Relaxed structures: I41md TaP(001) on P42/mnm ZnSb2O6(100)

4 cells of TaP(001) on 1 of ZnSb2O6(100), with [1-10] along [010]; the film is strained by −0.5% and −0.9% in the plane and +0.9% along its normal. The learned potential PET-MAD placed the film on the substrate, for up to three pairs of terminations. DFT then relaxed up to 6 Å on each side of the interface, with the rest of the substrate held and the rest of the film rigid, and the same atoms of each slab alone.

The interface (48 O, 20 P, 16 Sb, 20 Ta and 8 Zn atoms), relaxed in r2SCAN+rVV10:
112
Lattice="4.6675 0 0 0 9.299 0 0 0 46.08" pbc="T T F"
O 2.943 2.947 6.714
O 2.948 6.352 6.715
O 3.112 0 6.876
Zn 2.572 4.65 7.553
Sb 2.387 1.566 7.863
Sb 2.388 7.731 7.863
O 1.287 0 8.579
O 1.242 3.003 8.657
O 1.242 6.295 8.655
O 3.666 1.577 9.328
O 3.711 4.65 9.281
O 3.665 7.724 9.328
Zn 0.031 0.002 10.216
Sb 4.65 3.098 10.162
Sb 4.65 6.203 10.162
O 0.886 4.651 11.034
O 0.945 1.612 11.085
O 0.945 7.689 11.084
O 3.228 0.001 11.64
O 3.271 3.051 11.596
O 3.272 6.248 11.597
Sb 2.334 1.559 12.514
Zn 2.334 4.65 12.514
Sb 2.334 7.74 12.514
O 1.449 0 13.399
O 1.404 3.04 13.444
O 1.404 6.259 13.444
O 3.737 1.609 13.918
O 3.737 7.689 13.918
O 3.783 4.65 13.963
Zn 0 0 14.848
Sb 0 3.091 14.848
Sb 0 6.208 14.848
O 0.885 4.65 15.732
O 0.93 1.609 15.778
O 0.93 7.689 15.778
O 3.218 0 16.297
O 3.264 3.04 16.252
O 3.264 6.259 16.252
Sb 2.334 1.559 17.182
Zn 2.334 4.65 17.182
Sb 2.334 7.74 17.182
O 1.449 0 18.066
O 1.404 3.04 18.112
O 1.404 6.259 18.112
O 3.737 1.609 18.585
O 3.783 4.65 18.631
O 3.737 7.689 18.585
Zn 0 0 19.515
Sb 0 3.091 19.515
Sb 0 6.208 19.515
O 0.863 4.651 20.447
O 0.889 1.609 20.49
O 0.876 7.68 20.521
O 3.198 3.07 20.838
O 3.228 6.242 20.933
O 3.192 9.259 20.942
Sb 2.37 1.562 21.787
Zn 2.363 4.649 21.88
Sb 2.31 7.713 21.872
O 1.542 0.034 22.802
O 1.621 3.009 22.926
O 3.959 1.653 22.973
O 1.463 6.263 22.975
O 4.004 4.59 23.223
O 3.745 7.666 23.238
Zn 4.573 9.291 23.927
Sb 0.052 3.027 24.151
Sb 4.623 6.242 24.309
O 0.884 7.992 25.196
O 3.472 0.785 25.316
O 2.137 4.591 25.651
Ta 1.092 3.507 27.011
Ta 3.214 5.62 26.989
Ta 3.284 1.066 27.091
Ta 1.034 8.092 27.071
P 0.952 1.127 27.988
P 3.384 3.392 28.02
P 0.927 5.782 28.013
P 3.354 8.001 27.979
Ta 2.144 2.27 29.914
Ta 4.486 4.586 29.901
Ta 2.146 6.905 29.902
Ta 4.478 9.23 29.923
P 4.476 2.253 30.875
P 2.151 4.589 30.869
P 4.48 6.913 30.875
P 2.144 9.235 30.864
Ta 0.98 1.1 32.778
Ta 3.313 3.424 32.778
Ta 0.98 5.749 32.778
Ta 3.313 8.074 32.778
P 3.315 1.099 33.738
P 0.981 3.424 33.738
P 3.315 5.748 33.738
P 0.981 8.073 33.738
Ta 4.486 2.258 35.618
Ta 2.152 4.583 35.618
Ta 4.486 6.908 35.618
Ta 2.152 9.233 35.618
P 2.152 2.259 36.597
P 4.486 4.584 36.597
P 2.152 6.908 36.597
P 4.486 9.233 36.597
Ta 3.317 1.092 38.539
Ta 0.983 3.417 38.539
Ta 3.317 5.742 38.539
Ta 0.983 8.066 38.539
P 0.981 1.093 39.473
P 3.315 3.417 39.473
P 0.981 5.742 39.473
P 3.315 8.067 39.473

The strained slab of I41md TaP(001) alone (20 P and 20 Ta atoms), relaxed in r2SCAN+rVV10:
40
Lattice="4.6675 0 0 0 9.299 0 0 0 25.6" pbc="T T F"
Ta 3.276 1.091 6.594
Ta 0.941 3.415 6.594
Ta 3.276 5.74 6.594
Ta 0.941 8.065 6.594
P 0.942 1.09 7.441
P 3.275 3.416 7.441
P 0.942 5.74 7.441
P 3.275 8.065 7.441
Ta 2.108 2.253 9.341
Ta 4.442 4.578 9.341
Ta 2.108 6.902 9.341
Ta 4.442 9.227 9.341
P 4.442 2.253 10.306
P 2.108 4.578 10.306
P 4.442 6.902 10.306
P 2.108 9.227 10.306
Ta 0.942 1.091 12.194
Ta 3.275 3.415 12.194
Ta 0.942 5.74 12.194
Ta 3.275 8.065 12.194
P 3.277 1.09 13.154
P 0.943 3.415 13.154
P 3.277 5.739 13.154
P 0.943 8.064 13.154
Ta 4.447 2.249 15.034
Ta 2.114 4.574 15.034
Ta 4.447 6.899 15.034
Ta 2.114 9.224 15.034
P 2.114 2.25 16.014
P 4.447 4.575 16.014
P 2.114 6.899 16.014
P 4.447 9.224 16.014
Ta 3.279 1.083 17.956
Ta 0.945 3.408 17.956
Ta 3.279 5.733 17.956
Ta 0.945 8.057 17.956
P 0.943 1.084 18.889
P 3.277 3.408 18.889
P 0.943 5.733 18.889
P 3.277 8.058 18.889
